YBiSb4O8BrCl (I4mm)

This crystal was built from InSb2O4Br (P4/mmm; itself a constructed crystal) by replacing 50% of the Br by Cl in an ordered pattern, then replacing In by Bi, then replacing 50% of the Bi by Y in an ordered pattern.

Method
Structure relaxed by r2SCAN in the program VASP. Also run on that structure: the hybrid HSE06 (VASP). Relaxed separately: PBEsol (VASP).

Computing times, on virtual CPUs of a shared Intel Xeon server
Method | k-points | One run
r2SCAN (VASP) | 5×5×5 | 4.4 min on 2 CPUs
PBEsol (VASP) | 5×5×5 | 4.7 min on 1 CPU
TPSS (VASP) | 5×5×5 | 2.3 min on 6 CPUs
DD-RSH-CAM (VASP) | 3×3×3 | 11 min on 16 CPUs
HSE06 (VASP) | 3×3×3 | 9.6 min on 16 CPUs
One run is the wall time to compute the 16-atom cell from scratch, at fixed geometry with those k-points, plus any analysis of its bands, orbitals and charges, which differs between methods. One run of DD-RSH-CAM (VASP) leaves out the run for its permittivity. Semilocal runs correct the energies, forces and stresses of HSE06 (VASP) for a coarse k-mesh, and a single run's time leaves them out.

Spin-orbit coupling is left out of the properties listed below, though the crystal holds Bi and Sb. The formation energy's elemental references include the Br2 molecule. The HSE06 k-mesh is coarse, which can put its gap about 0.05 eV off.

Structure
Tetragonal, I4mm (No. 107), with a = 5.390 Å, c = 17.963 Å
O 8c (0.245, 0.245, 0.0810), 8c (0.255, 0.255, 0.4189)
Cl 2a (0, 0, 0.2521)
Br 2a (0, 0, 0.7491)
Y 2a (0, 0, 0)
Bi 2a (0, 0, 0.4996)
Sb 4b (0, 1/2, 0.1382), 4b (0, 1/2, 0.3615)

Stability
At 0 K, PBEsol finds no imaginary vibration at the zone centre. Its r2SCAN energy of mixing from Bi2Sb4O8BrCl and Y2Sb4O8BrCl in the I4/mmm structure is +4 meV/atom.

Properties
Band gap (eV): r2SCAN gives 1.00, HSE06 gives 1.48, PBEsol gives 0.53
Formation energy (eV/atom): r2SCAN gives −1.780, PBEsol gives −1.721
Volume per atom (Å³): r2SCAN gives 16.31, PBEsol gives 15.89
Mean static permittivity: PBEsol gives 46.8
Bulk modulus (GPa): r2SCAN gives 79, PBEsol gives 80
Harmonic-mean electron mass (m_e): r2SCAN gives 0.283, HSE06 gives 0.281, PBEsol gives 0.255

In r2SCAN the gap is indirect; the valence edge is mainly O p, Br p and Sb s; the conduction edge is mainly Sb p.